Relaxed structures from a DFT study of CH3N(CH)CCH2 adsorbed on Al/Co-terminated CoAl(110)

They can include metastable forms and reference structures, such as a clean host or a free molecule. Learned potentials proposed many of the starting structures, and made any amorphous part.

A slab (Al32C4Co32H6N), relaxed in rev-vdW-DF2 with the first 32 atoms held:
75
Lattice="9.8332 0 0 -3.2777 9.2708 0 0 0 22.5" pbc="T T F"
Al 0 0 6
Co 2.458 0 6
Al 4.917 0 6
Co 7.375 0 6
Co -0.819 2.318 6
Al 1.639 2.318 6
Co 4.097 2.318 6
Al 6.555 2.318 6
Al -1.639 4.635 6
Co 0.819 4.635 6
Al 3.278 4.635 6
Co 5.736 4.635 6
Co -2.458 6.953 6
Al 0 6.953 6
Co 2.458 6.953 6
Al 4.917 6.953 6
Co 0.819 1.159 8.007
Al 3.278 1.159 8.007
Co 5.736 1.159 8.007
Al 8.194 1.159 8.007
Al 0 3.477 8.007
Co 2.458 3.477 8.007
Al 4.917 3.477 8.007
Co 7.375 3.477 8.007
Co -0.819 5.794 8.007
Al 1.639 5.794 8.007
Co 4.097 5.794 8.007
Al 6.555 5.794 8.007
Al -1.639 8.112 8.007
Co 0.819 8.112 8.007
Al 3.278 8.112 8.007
Co 5.736 8.112 8.007
Co 2.439 0.014 10.008
Co -0.807 2.32 10.015
Al 1.627 2.318 10.039
Co 4.094 2.316 9.992
Al 6.552 2.313 10.015
Al -1.635 4.637 10.049
Co 0.815 4.63 10.018
Co 5.764 4.622 10.004
Al 3.289 4.652 10
Al 4.918 6.942 10
Co -2.457 6.953 10
Al 0.004 6.959 10.006
Co 2.461 6.958 9.991
Al -3.273 9.264 10.031
Al 1.636 9.269 10.017
Co 4.089 9.26 9.98
Co 2.508 3.523 11.894
Co 4.109 5.82 11.94
Co -0.803 5.866 11.944
Co 0.807 8.114 11.935
Co 5.699 8.054 11.929
Al 8.198 1.096 11.989
Co 5.72 1.157 11.952
Co 7.314 3.433 12.04
Al 3.288 1.14 12.098
Co 0.841 1.18 12.064
Al 4.889 3.507 12.089
Al 1.662 5.826 12.136
Al -1.659 8.135 12.126
Al -0.022 3.586 12.163
Al 6.568 5.776 12.156
Al 3.255 8.11 12.157
C 0.101 2.231 13.65
C 7.53 2.522 13.667
C 1.259 1.516 14.078
N 8.662 2.016 14.259
H 2.172 2.096 14.261
H 6.67 2.378 14.335
H 1.17 0.66 14.757
H 8.739 0.164 15.271
C 8.577 1.233 15.494
H 7.579 1.357 15.929
H -0.491 1.574 16.203

A slab (Al32C4Co32H6N), relaxed in rev-vdW-DF2 with the first 32 atoms held:
75
Lattice="9.8332 0 0 -3.2777 9.2708 0 0 0 22.5" pbc="T T F"
Al 0 0 6
Co 2.458 0 6
Al 4.917 0 6
Co 7.375 0 6
Co -0.819 2.318 6
Al 1.639 2.318 6
Co 4.097 2.318 6
Al 6.555 2.318 6
Al -1.639 4.635 6
Co 0.819 4.635 6
Al 3.278 4.635 6
Co 5.736 4.635 6
Co -2.458 6.953 6
Al 0 6.953 6
Co 2.458 6.953 6
Al 4.917 6.953 6
Co 0.819 1.159 8.007
Al 3.278 1.159 8.007
Co 5.736 1.159 8.007
Al 8.194 1.159 8.007
Al 0 3.477 8.007
Co 2.458 3.477 8.007
Al 4.917 3.477 8.007
Co 7.375 3.477 8.007
Co -0.819 5.794 8.007
Al 1.639 5.794 8.007
Co 4.097 5.794 8.007
Al 6.555 5.794 8.007
Al -1.639 8.112 8.007
Co 0.819 8.112 8.007
Al 3.278 8.112 8.007
Co 5.736 8.112 8.007
Co -0.804 2.3 10.004
Al 1.631 2.327 10.009
Co 4.097 2.344 9.978
Al 6.568 2.319 10.006
Co 0.828 4.636 10.016
Co 5.726 4.633 10.001
Al 8.185 4.637 10.018
Al 4.913 6.945 10.019
Al -0.002 6.961 10.032
Co 2.431 6.957 10.036
Co 7.373 6.951 9.989
Co -0.826 9.263 9.972
Al 1.664 9.261 10.017
Co 4.11 9.267 10.001
Al 6.552 9.26 10.02
Al 3.268 4.631 10.069
Al 3.387 1.156 11.873
Co 5.813 1.182 11.939
Co 7.367 3.448 11.946
Co -0.813 5.81 11.941
Co 0.898 1.176 12.007
Co 4.11 5.807 11.97
Co 5.743 8.089 11.95
Co 2.407 3.328 12.126
Al -0.057 3.517 12.068
Al 4.919 3.481 12.138
Al 1.646 5.768 12.136
Al 6.567 5.771 12.135
Al -1.665 8.109 12.083
Al 3.307 8.115 12.106
Co 0.784 8.174 12.107
Al 8.256 1.154 12.164
C 1.981 1.681 13.521
C 0.389 9.118 13.697
C 1.743 3.023 14.03
N 2.909 0.842 14.265
H 0.705 3.283 14.299
H 1.029 8.664 14.465
H 2.436 3.461 14.76
C 3.175 1.193 15.668
H 3.93 1.994 15.736
H 2.243 1.53 16.139
H 3.55 0.304 16.187

A slab (Al32C4Co32H6N), relaxed in rev-vdW-DF2 with the first 32 atoms held:
75
Lattice="9.8332 0 0 -3.2777 9.2708 0 0 0 22.5" pbc="T T F"
Al 0 0 6
Co 2.458 0 6
Al 4.917 0 6
Co 7.375 0 6
Co -0.819 2.318 6
Al 1.639 2.318 6
Co 4.097 2.318 6
Al 6.555 2.318 6
Al -1.639 4.635 6
Co 0.819 4.635 6
Al 3.278 4.635 6
Co 5.736 4.635 6
Co -2.458 6.953 6
Al 0 6.953 6
Co 2.458 6.953 6
Al 4.917 6.953 6
Co 0.819 1.159 8.007
Al 3.278 1.159 8.007
Co 5.736 1.159 8.007
Al 8.194 1.159 8.007
Al 0 3.477 8.007
Co 2.458 3.477 8.007
Al 4.917 3.477 8.007
Co 7.375 3.477 8.007
Co -0.819 5.794 8.007
Al 1.639 5.794 8.007
Co 4.097 5.794 8.007
Al 6.555 5.794 8.007
Al -1.639 8.112 8.007
Co 0.819 8.112 8.007
Al 3.278 8.112 8.007
Co 5.736 8.112 8.007
Al 0.001 -0.001 10.009
Al 4.921 0.007 10.043
Co 7.364 0.009 9.998
Al 1.636 2.318 10.02
Co 4.11 2.311 9.998
Al 6.558 2.321 10.036
Co 9.011 2.319 9.995
Al -1.637 4.638 10.005
Co 0.817 4.637 9.993
Al 3.277 4.636 10.009
Co 5.738 4.633 9.995
Al -0.003 6.949 10.041
Co -2.456 6.951 9.993
Co 2.442 6.964 10.004
Al 4.918 6.951 10.02
Co -0.803 9.259 10.004
Co 0.804 1.144 11.937
Co 2.468 3.49 11.936
Co 7.4 3.512 11.93
Co -0.843 5.761 11.945
Co 4.088 5.775 11.937
Co 5.745 8.126 11.936
Al 3.246 1.184 12.097
Co 5.735 1.157 12.055
Al 8.188 1.155 12.123
Al 0.02 3.465 12.142
Al 4.915 3.469 12.123
Al 1.631 5.797 12.111
Al 6.538 5.809 12.142
Al -1.634 8.106 12.111
Al 3.312 8.09 12.097
Co 0.856 8.163 12.066
C 1.02 8.4 13.882
C 5.699 1.109 14
H 6.907 2.811 14.432
H 0.511 7.683 14.543
N 4.947 0.048 14.618
C 6.321 1.986 14.838
H 6.281 1.927 15.928
C 1.607 9.235 16.085
H 0.994 8.372 16.363
H 4.436 0.877 16.5
H 2.617 9.111 16.502

A slab (Al32C4Co32H6N), relaxed in rev-vdW-DF2 with the first 32 atoms held:
75
Lattice="9.8332 0 0 -3.2777 9.2708 0 0 0 22.5" pbc="T T F"
Al 0 0 6
Co 2.458 0 6
Al 4.917 0 6
Co 7.375 0 6
Co -0.819 2.318 6
Al 1.639 2.318 6
Co 4.097 2.318 6
Al 6.555 2.318 6
Al -1.639 4.635 6
Co 0.819 4.635 6
Al 3.278 4.635 6
Co 5.736 4.635 6
Co -2.458 6.953 6
Al 0 6.953 6
Co 2.458 6.953 6
Al 4.917 6.953 6
Co 0.819 1.159 8.007
Al 3.278 1.159 8.007
Co 5.736 1.159 8.007
Al 8.194 1.159 8.007
Al 0 3.477 8.007
Co 2.458 3.477 8.007
Al 4.917 3.477 8.007
Co 7.375 3.477 8.007
Co -0.819 5.794 8.007
Al 1.639 5.794 8.007
Co 4.097 5.794 8.007
Al 6.555 5.794 8.007
Al -1.639 8.112 8.007
Co 0.819 8.112 8.007
Al 3.278 8.112 8.007
Co 5.736 8.112 8.007
Co 2.461 0.005 9.967
Co 7.386 0.005 10.019
Co -0.813 2.3 9.999
Al 1.657 2.336 9.996
Co 4.082 2.337 10.017
Al 6.549 2.328 10.013
Co 0.835 4.625 10.004
Co 5.722 4.644 10.01
Al 8.183 4.634 10.009
Co 2.469 6.944 9.993
Al 0.007 6.951 10.008
Co 7.354 6.957 10.017
Al 6.538 9.248 9.998
Al 1.643 9.267 10.007
Al 3.277 4.634 10.059
Al 4.915 6.96 10.06
Co 0.919 1.076 11.855
Co 5.74 1.154 11.921
Co 7.365 3.478 11.939
Co -0.816 5.786 11.925
Co 0.859 8.092 11.938
Al -0.056 3.481 12.049
Co 4.094 5.793 11.985
Al 3.331 1.113 12.118
Co 2.359 3.36 12.136
Al 4.899 3.465 12.148
Al 1.637 5.785 12.106
Al 6.558 5.799 12.146
Al -1.549 8.08 12.072
Al 3.287 8.113 12.11
Co 5.802 8.183 12.069
Al 8.164 1.196 12.175
C 0.376 1.175 13.596
H 6.199 8.399 13.801
C 9.173 0.24 13.916
C 1.69 3.153 13.853
N 0.839 2.211 14.407
H 1.976 3.878 14.631
H 8.531 0.318 14.806
C 0.37 2.325 15.794
H -0.672 2.681 15.811
H 0.424 1.343 16.283
H 1.004 3.039 16.331
